Relaxed point defects in ZnMoO4 (P-1)

Each is one defect in a periodic cell, named by the atoms that it adds and removes. Nearby atoms may have rearranged, and its site needn't be the most stable one. Unless it was free, the lattice is the bulk crystal's, which may come from another functional.

One interstitial Co atom (CoMo12O48Zn12, charge +3, atomic moments summing to 3.9 μB), loosely relaxed in r2SCAN:
73
Lattice="-5.1471 -8.2396 -0.0003 -4.1528 1.6767 -9.1001 8.7619 -8.0463 -0.0199" pbc="T T T"
Co 4.493 -6.691 -8.765
O 0.021 -7.309 -8.571
O -0.134 -4.041 -8.551
O -7.588 -7.057 -8.453
O -0.188 -10.228 -8.419
Zn -4.9 -4.156 -8.366
O -1.956 -1.839 -8.43
O -6.91 -4.13 -8.297
Zn 1.835 -3.88 -8.165
O -0.816 -13.043 -7.791
O -2.968 -4.473 -7.815
Mo -1.537 -3.382 -7.726
Mo 0.37 -11.639 -7.59
O 1.763 -5.53 -7.071
O 3.912 -7.59 -7.048
Mo 0.364 -6.71 -6.994
O -5.157 -5.832 -7.019
O -5.079 -2.488 -6.961
Mo -6.63 -6.812 -6.899
O -2.907 -10.863 -6.728
O -3.097 -7.977 -6.599
Zn -3.177 -6.037 -6.53
O -1.092 -5.915 -6.294
Zn 3.552 -5.783 -6.25
O -6.137 -8.32 -6.247
Mo 3.936 -9.16 -5.982
O 0.826 -8.069 -6.025
O -1.106 -3.152 -6.012
O 0.942 -14.142 -5.85
O 0.631 -11.235 -5.879
Mo -2.929 -9.459 -5.674
O -3.259 -1.252 -5.26
Zn -1.225 -1.586 -4.877
O -1.431 -9.388 -4.784
Zn 0.598 -9.632 -4.734
O -3.21 -5.178 -4.707
O 2.785 -9.164 -4.594
O -4.288 -9.582 -4.468
O 3.778 -5.116 -4.491
Zn -1.128 -4.967 -4.465
Zn 0.74 -13.09 -4.176
O 0.904 -5.175 -4.245
O 2.75 -13.022 -4.13
Mo -4.459 -5.236 -3.38
Mo 2.371 -5.154 -3.303
O -1.345 -6.596 -3.229
O -1.158 -3.386 -3.249
O -1.424 -0.631 -3.157
O 0.483 -11.52 -3.065
O 0.561 -8.772 -2.914
Zn -4.274 -8.721 -2.71
O 5.866 -6.321 -2.727
Zn 2.638 -8.575 -2.612
O -4.48 -6.824 -2.571
O 2.491 -6.647 -2.391
O 4.567 -12.026 -2.227
O 4.641 -8.752 -2.15
Mo -0.928 -7.952 -2.242
O 2.379 -3.772 -2.233
O -2.405 -9.017 -2.062
Mo 6.177 -7.891 -2.11
Mo -0.942 -3.063 -1.52
Mo 0.909 -11.177 -1.381
O 2.395 -10.133 -1.362
O 0.289 -1.709 -1.17
Zn -2.522 -10.588 -0.855
Zn 4.303 -10.584 -0.803
O 6.346 -10.549 -0.81
O -0.557 -7.334 -0.682
O -0.428 -4.506 -0.729
O 1.311 -12.685 -0.585
O -0.493 -10.462 -0.598
O 7.119 -7.832 -0.519

One interstitial Co atom (CoMo12O48Zn12, charge +1, atomic moments summing to 2 μB), loosely relaxed in r2SCAN:
73
Lattice="-5.1471 -8.2396 -0.0003 -4.1528 1.6767 -9.1001 8.7619 -8.0463 -0.0199" pbc="T T T"
Co -1.393 -9.076 -8.819
O -6.978 -7.434 -8.479
O -0.08 -7.54 -8.411
O -6.899 -4.301 -8.388
O 0.02 -4.122 -8.437
O -1.854 -2.004 -8.446
O 0.012 -10.255 -8.333
Zn -4.843 -4.194 -8.287
Zn 2.07 -4.036 -8.289
O -1.052 -12.745 -7.846
O -2.841 -4.587 -7.85
Mo -1.42 -3.486 -7.668
Mo 0.441 -11.766 -7.569
O 1.887 -5.804 -7.102
O -5.029 -5.901 -7.01
Mo -6.553 -6.847 -6.921
Mo 0.414 -6.8 -6.902
O -4.97 -2.726 -6.805
O -3.174 -10.962 -6.69
O -2.975 -8.092 -6.668
Zn -3.088 -6.135 -6.57
O 3.931 -7.915 -6.466
Zn 3.827 -5.993 -6.519
O 0.785 -13.911 -6.34
O -1.013 -5.886 -6.274
O -6.291 -8.209 -5.881
O -1.103 -3.154 -5.927
O 0.746 -11.321 -5.838
O 0.79 -8.084 -5.804
Mo -2.991 -9.572 -5.663
Mo 3.972 -9.485 -5.657
O -1.453 -9.668 -4.853
O -3.188 -5.166 -4.773
O 3.748 -4.954 -4.778
O -3.258 -1.588 -4.816
Zn 0.58 -9.736 -4.688
Zn -1.241 -1.608 -4.68
Zn 0.723 -12.944 -4.492
Zn -1.097 -4.825 -4.496
O 2.755 -13.129 -4.359
O -4.307 -9.525 -4.421
O 2.682 -9.536 -4.375
O 0.919 -4.892 -4.343
O 5.662 -6.422 -3.467
Mo -4.482 -5.163 -3.512
Mo 2.449 -5.002 -3.516
O -1.235 -6.466 -3.292
O -1.245 -3.336 -3.16
O 0.664 -11.6 -3.027
O 0.443 -8.826 -2.908
O -1.305 -0.568 -2.879
Zn 2.578 -8.465 -2.672
O 2.513 -6.559 -2.68
Zn -4.381 -8.614 -2.611
O -4.436 -6.678 -2.617
O 4.439 -11.851 -2.421
O 2.606 -3.703 -2.361
Mo -0.956 -7.836 -2.267
Mo 6.03 -7.662 -2.325
O -2.448 -8.817 -2.172
O 4.557 -8.709 -2.161
Mo 0.831 -10.977 -1.376
Mo -0.845 -3.034 -1.447
O 0.551 -1.909 -1.314
O 2.126 -9.671 -1.174
Zn 4.678 -10.406 -1.147
Zn -2.661 -10.549 -0.836
O 6.418 -6.931 -0.815
O -0.669 -10.438 -0.692
O -0.533 -7.277 -0.695
O -0.399 -4.513 -0.675
O 6.526 -10.402 -0.62
O 1.429 -12.274 -0.287

One interstitial Co atom (CoMo12O48Zn12, charge -1), loosely relaxed in r2SCAN:
73
Lattice="-5.1471 -8.2396 -0.0003 -4.1528 1.6767 -9.1001 8.7619 -8.0463 -0.0199" pbc="T T T"
Zn -5.05 -4.229 -8.527
O -7.028 -7.317 -8.407
O -0.02 -7.313 -8.443
O 0.006 -4.127 -8.392
O -1.812 -1.939 -8.4
O 0.279 -10.106 -8.304
Zn 2.132 -4.078 -8.248
Mo 0.607 -11.793 -7.884
O -2.867 -4.497 -7.851
O -0.972 -12.74 -7.778
Mo -1.422 -3.448 -7.638
O -5.087 -5.715 -6.966
O -3.234 -10.789 -6.891
Mo 0.373 -6.737 -6.865
O 1.839 -5.691 -6.903
Mo -6.664 -6.808 -6.778
O 3.62 -7.978 -6.676
O -5.017 -2.813 -6.686
O -2.994 -7.939 -6.451
Zn -3.16 -5.996 -6.517
Zn 3.787 -6 -6.51
Co -6.322 -4.385 -6.433
O -1.055 -5.818 -6.225
O 0.516 -14.526 -5.909
O 0.876 -11.504 -5.927
O -1.118 -3.101 -5.892
O -5.946 -8.073 -5.756
O 0.685 -8.099 -5.837
Mo -2.97 -9.541 -5.698
Mo 3.919 -9.413 -5.701
O -1.404 -9.782 -4.961
O -3.243 -1.318 -4.967
Zn 0.613 -9.877 -4.786
O -3.188 -5.047 -4.695
Zn -1.229 -1.49 -4.723
O 3.661 -5.018 -4.647
Zn 0.611 -13.074 -4.465
O -4.209 -9.651 -4.384
O 2.667 -9.501 -4.384
Zn -1.118 -4.794 -4.448
O 2.761 -12.959 -4.315
O 0.872 -4.876 -4.151
Mo -4.479 -5.125 -3.423
Mo 2.413 -5.061 -3.351
O -1.25 -6.521 -3.298
O 0.549 -11.541 -3.162
O -1.283 -3.287 -3.164
O 5.726 -6.339 -3.063
O 0.49 -8.829 -2.958
O -1.294 -0.606 -2.869
O -4.476 -6.726 -2.688
Zn -4.343 -8.646 -2.635
Zn 2.586 -8.581 -2.599
O 2.443 -6.647 -2.554
Mo -0.898 -7.888 -2.288
O 4.457 -11.912 -2.239
O -2.389 -8.882 -2.158
Mo 6.041 -7.775 -2.152
O 2.642 -3.783 -2.183
O 4.539 -8.759 -2.131
Mo 0.894 -11.163 -1.453
Mo -0.929 -2.907 -1.46
O 2.353 -10.097 -1.291
O 0.552 -1.886 -1.291
Zn -2.588 -10.457 -0.732
O -0.519 -10.46 -0.689
Zn 4.367 -10.491 -0.738
O 6.424 -10.222 -0.741
O -0.399 -7.319 -0.731
O 1.318 -12.637 -0.644
O 6.455 -7.245 -0.562
O -0.552 -4.389 -0.632
O -3.016 -5.987 -0.111

One interstitial Co atom (CoMo12O48Zn12, atomic moments summing to 1 μB), loosely relaxed in r2SCAN:
73
Lattice="-5.1471 -8.2396 -0.0003 -4.1528 1.6767 -9.1001 8.7619 -8.0463 -0.0199" pbc="T T T"
O 0.031 -10.187 -8.496
O -1.838 -1.994 -8.497
O -6.844 -7.376 -8.438
O 0.001 -7.389 -8.432
O -6.937 -4.344 -8.369
Zn -4.831 -4.127 -8.42
O 0.02 -4.141 -8.436
Zn 2.071 -4.072 -8.279
O -2.838 -4.58 -7.867
O -1.06 -12.721 -7.792
Mo 0.392 -11.664 -7.672
Mo -1.414 -3.472 -7.693
O 1.892 -5.755 -6.96
O -3.176 -10.815 -6.869
Mo 0.424 -6.791 -6.87
O -4.871 -2.824 -6.851
Mo -6.542 -6.817 -6.842
O -5.117 -5.652 -6.73
O -3.079 -7.952 -6.541
O 3.779 -8.039 -6.511
Zn 3.814 -6.084 -6.519
Zn -3.083 -6.015 -6.485
O 0.712 -14.11 -6.198
O -0.989 -5.868 -6.226
O -1.094 -3.109 -5.974
O 0.788 -11.308 -5.948
O -6.178 -8.203 -5.876
O 0.749 -8.139 -5.827
Mo -2.99 -9.517 -5.716
Mo 3.983 -9.551 -5.572
Co -5.528 -3.96 -5.515
O -1.439 -9.656 -4.928
O -3.23 -1.493 -4.773
O -3.034 -5.093 -4.7
O 3.729 -5.076 -4.71
Zn -1.202 -1.612 -4.663
Zn 0.572 -9.785 -4.636
Zn 0.582 -13.048 -4.375
O -4.259 -9.595 -4.429
Zn -1.06 -4.835 -4.43
O 2.654 -9.487 -4.312
O 0.926 -4.91 -4.233
O 2.57 -12.986 -4.144
Mo -4.429 -5.013 -3.493
Mo 2.455 -5.068 -3.414
O 0.467 -11.445 -3.186
O -1.184 -6.457 -3.159
O 5.648 -6.419 -3.169
O -1.187 -3.253 -3.213
O -1.279 -0.598 -2.86
O 0.505 -8.76 -2.846
O -4.437 -6.666 -2.81
Zn -4.35 -8.576 -2.66
Zn 2.587 -8.536 -2.553
O 2.472 -6.6 -2.535
O 4.572 -11.821 -2.311
O 2.671 -3.746 -2.297
O -2.41 -8.842 -2.166
Mo -0.912 -7.852 -2.18
Mo 6.036 -7.784 -2.179
O 4.53 -8.76 -2.093
Mo 0.861 -11.124 -1.461
Mo -0.89 -2.892 -1.485
O 2.336 -10.097 -1.288
O 0.572 -1.85 -1.287
Zn -2.587 -10.509 -0.827
Zn 4.375 -10.44 -0.826
O 1.243 -12.622 -0.684
O -0.537 -10.419 -0.675
O 6.454 -10.247 -0.742
O -0.52 -4.402 -0.713
O -0.516 -7.325 -0.577
O 6.459 -7.189 -0.618

One interstitial Co atom (CoMo12O48Zn12, charge +2, atomic moments summing to 2.9 μB), loosely relaxed in r2SCAN:
73
Lattice="-5.1471 -8.2396 -0.0003 -4.1528 1.6767 -9.1001 8.7619 -8.0463 -0.0199" pbc="T T T"
O -7.002 -7.458 -8.473
O -1.634 -2.087 -8.495
O 0.036 -10.08 -8.426
O 0.334 -7.371 -8.371
Co 2.405 -7.276 -8.408
O -6.979 -4.282 -8.396
O 0.048 -4.402 -8.254
Zn -4.91 -4.203 -8.313
Zn 2.073 -4 -8.286
O -1.075 -12.628 -7.783
O -2.897 -4.518 -7.816
Mo 0.398 -11.587 -7.648
Mo -1.387 -3.557 -7.628
O -5.123 -5.792 -6.979
O -3.282 -10.805 -6.889
O 3.622 -7.832 -6.936
Mo -6.561 -6.865 -6.914
O 1.958 -5.744 -6.893
O -5.047 -2.675 -6.868
Mo 0.364 -6.63 -6.757
O -3.079 -7.967 -6.512
Zn -3.211 -6.041 -6.488
Zn 3.916 -5.864 -6.401
O -1.151 -5.831 -6.223
O 0.759 -14.105 -6.15
O -6.108 -8.225 -5.951
O 0.764 -11.277 -5.92
Mo 3.879 -9.332 -5.875
O -1.167 -3.151 -5.89
Mo -3.035 -9.536 -5.713
O 0.638 -7.959 -5.708
O -3.305 -1.231 -5.146
O -1.476 -9.719 -4.952
Zn -1.254 -1.562 -4.753
Zn 0.51 -9.765 -4.651
O -3.236 -5.125 -4.686
O 3.791 -4.992 -4.63
O 2.689 -9.371 -4.531
Zn 0.744 -12.967 -4.425
O -4.302 -9.619 -4.412
Zn -1.144 -4.86 -4.418
O 0.911 -5.015 -4.311
O 2.727 -13.042 -4.189
Mo -4.49 -5.193 -3.39
Mo 2.43 -5.069 -3.427
O 0.561 -11.431 -3.184
O -1.29 -6.481 -3.213
O -1.252 -3.339 -3.167
O 5.727 -6.306 -3.053
O -1.369 -0.61 -2.96
O 0.529 -8.741 -2.9
Zn -4.292 -8.679 -2.664
Zn 2.59 -8.546 -2.648
O -4.474 -6.768 -2.586
O 2.535 -6.613 -2.583
O 2.541 -3.758 -2.286
O 4.541 -11.956 -2.247
O -2.368 -8.916 -2.163
O 4.583 -8.774 -2.188
Mo -0.916 -7.859 -2.226
Mo 6.047 -7.762 -2.207
Mo 0.923 -11.127 -1.461
Mo -0.863 -3.02 -1.477
O 2.389 -10.054 -1.308
O 0.538 -1.93 -1.324
Zn 4.313 -10.512 -0.882
Zn -2.526 -10.557 -0.823
O 1.298 -12.651 -0.713
O -0.481 -10.44 -0.691
O 6.465 -10.327 -0.661
O -0.47 -4.484 -0.669
O -0.524 -7.299 -0.647
O 6.536 -7.409 -0.509

One interstitial Co atom (CoMo12O48Zn12, charge +4, atomic moments summing to 1 μB), loosely relaxed in r2SCAN:
73
Lattice="-5.1471 -8.2396 -0.0003 -4.1528 1.6767 -9.1001 8.7619 -8.0463 -0.0199" pbc="T T T"
O 0.407 -10.355 -8.703
O -6.817 -7.44 -8.515
O -0.031 -3.986 -8.468
O -1.949 -1.898 -8.473
O 0.07 -7.523 -8.397
Zn -4.77 -4.071 -8.289
Zn 1.978 -3.999 -8.219
O -6.883 -4.716 -7.967
O -2.843 -4.54 -7.934
O -1.005 -12.721 -7.775
Mo -1.477 -3.384 -7.716
Mo 0.453 -11.719 -7.644
Mo -6.455 -6.651 -7.071
O -4.88 -5.893 -7.099
O 1.836 -5.697 -7.02
Mo 0.425 -6.811 -6.869
O -3.108 -10.866 -6.79
O 3.712 -7.921 -6.663
Zn -2.967 -6.099 -6.627
O -4.674 -2.68 -6.572
O -3.023 -8.023 -6.548
Zn 3.716 -5.972 -6.475
O -1.027 -5.884 -6.279
O 0.74 -14.365 -5.966
O 0.677 -11.276 -5.929
O -6.111 -8.021 -5.857
O -1.234 -3.15 -5.937
O 0.815 -8.084 -5.765
Mo -2.938 -9.544 -5.672
Mo 4.068 -9.28 -5.631
O -1.409 -9.646 -4.853
O -3.062 -0.801 -4.8
O -3.337 -5.18 -4.748
O 3.727 -5.008 -4.736
Zn 0.592 -9.722 -4.619
Co -7.218 -7.392 -4.555
Zn -1.057 -1.757 -4.648
Zn 0.522 -12.837 -4.482
Zn -1.126 -4.871 -4.513
O -4.26 -9.585 -4.398
O 2.807 -9.407 -4.382
O 2.535 -13.791 -4.328
O 0.875 -4.939 -4.281
Mo -4.597 -5.311 -3.499
Mo 2.403 -5.043 -3.462
O -1.346 -6.51 -3.369
O 5.583 -6.568 -3.274
O 0.703 -11.441 -3.196
O -1.21 -3.317 -3.201
O -1.268 -0.225 -3.163
O 0.496 -8.708 -2.854
Zn -4.248 -8.622 -2.657
O 4.146 -11.912 -2.556
O 2.486 -6.561 -2.582
Zn 2.435 -8.484 -2.507
O -4.238 -6.671 -2.469
Mo -0.957 -7.782 -2.263
O 2.576 -3.72 -2.346
O -2.368 -8.895 -2.112
Mo 5.925 -7.939 -2.058
O 4.347 -8.69 -2.03
Mo -0.986 -2.873 -1.486
Mo 0.947 -11.204 -1.417
O 0.471 -1.872 -1.355
O 2.314 -10.048 -1.201
O 6.349 -9.875 -1.166
Zn -2.511 -10.591 -0.913
Zn 4.241 -10.523 -0.842
O 1.417 -12.69 -0.658
O -0.5 -10.602 -0.668
O -0.6 -7.068 -0.736
O 6.289 -7.149 -0.616
O -0.939 -4.237 -0.426
